Relaxed point defects in Ag2ZnGeTe4 (I-4)

Each is one defect in a periodic cell, named by the atoms that it adds and removes. Nearby atoms may have rearranged, and its site needn't be the most stable one. Unless it was free, the lattice is the bulk crystal's, which may come from another functional.

One Ag vacancy (Ag23Ge12Te48Zn12, charge -1), relaxed in r2SCAN+rVV10:
95
Lattice="-9.4759 -9.4759 -6.007 9.4759 -9.4759 -6.007 6.3172 -6.3172 12.014" pbc="T T T"
Ag -0.068 -15.925 -9.158
Te -1.555 -14.15 -7.568
Te 1.625 -17.481 -7.54
Te 4.76 -14.035 -7.49
Zn 0.021 -18.937 -6.05
Zn 6.389 -12.534 -6.066
Ag -3.151 -15.754 -6.01
Ag 3.191 -15.783 -6.044
Zn 0.012 -12.676 -6.044
Te -7.873 -10.784 -4.734
Te 7.902 -8.176 -4.722
Te -1.465 -17.355 -4.532
Te 4.876 -17.345 -4.518
Te 1.466 -14.254 -4.52
Te 7.789 -14.193 -4.509
Te -1.45 -11.054 -4.549
Te 4.866 -11.044 -4.505
Te -4.832 -7.909 -4.503
Te 1.464 -7.941 -4.532
Ag 9.599 -12.501 -3.142
Ge -6.326 -9.508 -3.063
Ge 6.354 -9.451 -3.056
Ag 3.158 -18.945 -3.009
Ge -0.013 -15.802 -3.004
Ge 6.345 -15.779 -3.006
Ag -3.152 -12.631 -3.017
Ag 3.164 -12.649 -3.001
Ge -0.001 -9.498 -3.015
Ag -3.145 -6.305 -2.982
Ag 3.171 -6.332 -3.019
Te 4.756 -20.654 -1.499
Te 1.547 -17.257 -1.481
Te 7.889 -17.25 -1.474
Te -1.567 -14.341 -1.489
Te 4.764 -14.347 -1.471
Te -4.777 -10.953 -1.508
Te 1.563 -10.942 -1.488
Te 7.902 -10.93 -1.533
Te -1.55 -8.041 -1.481
Te 4.796 -8.01 -1.509
Te 1.566 -4.635 -1.508
Ag 6.337 -18.984 0.012
Zn 3.141 -15.799 0.022
Zn 9.53 -15.789 -0.007
Ag 0.015 -12.658 0.013
Ag 6.348 -12.619 -0.022
Zn -3.17 -9.508 0.001
Zn 3.175 -9.457 -0.024
Ag -0.015 -6.301 0.009
Zn 3.273 -22.181 0.064
Zn 3.055 -3.114 0.055
Te 1.752 -20.555 1.479
Te 8.053 -20.549 1.475
Te 4.623 -17.408 1.495
Te 10.99 -17.354 1.54
Te -4.608 -14.198 1.513
Te 8.037 -14.194 1.482
Te -1.694 -11.1 1.502
Te 4.613 -11.086 1.476
Te 10.932 -11.073 1.479
Te 1.714 -7.87 1.485
Te 4.594 -4.728 1.474
Te 1.663 -14.227 1.552
Ge 3.158 -18.967 3.014
Ge 9.486 -18.955 2.979
Ag 6.324 -15.784 3.001
Ge -3.128 -12.661 3.05
Ge 3.146 -12.631 3.003
Ge 9.494 -12.642 3.013
Ag 0.001 -9.471 2.996
Ag 6.309 -9.479 2.996
Ge 3.175 -6.308 2.997
Ag 12.788 -15.894 3.129
Ag -0.117 -15.703 3.152
Te 1.573 -17.523 4.518
Te 7.933 -17.499 4.509
Te 4.71 -14.087 4.517
Te 11.089 -14.09 4.505
Te 1.562 -11.206 4.517
Te 7.917 -11.174 4.515
Te 4.715 -7.777 4.523
Te 1.586 -4.824 4.451
Te -1.847 -14.205 4.72
Zn -0.039 -12.753 5.936
Ag 3.135 -15.812 5.987
Ag 9.522 -15.79 5.978
Zn 6.313 -12.629 6.015
Ag 3.121 -9.481 5.999
Ag 9.484 -9.499 6.037
Zn 6.331 -6.335 6.044
Ag 3.154 -3.186 6.01
Te 4.857 -11.012 7.503
Te 7.798 -7.924 7.539
Ge 6.296 -9.456 9.056
Te 5.021 -7.913 10.729
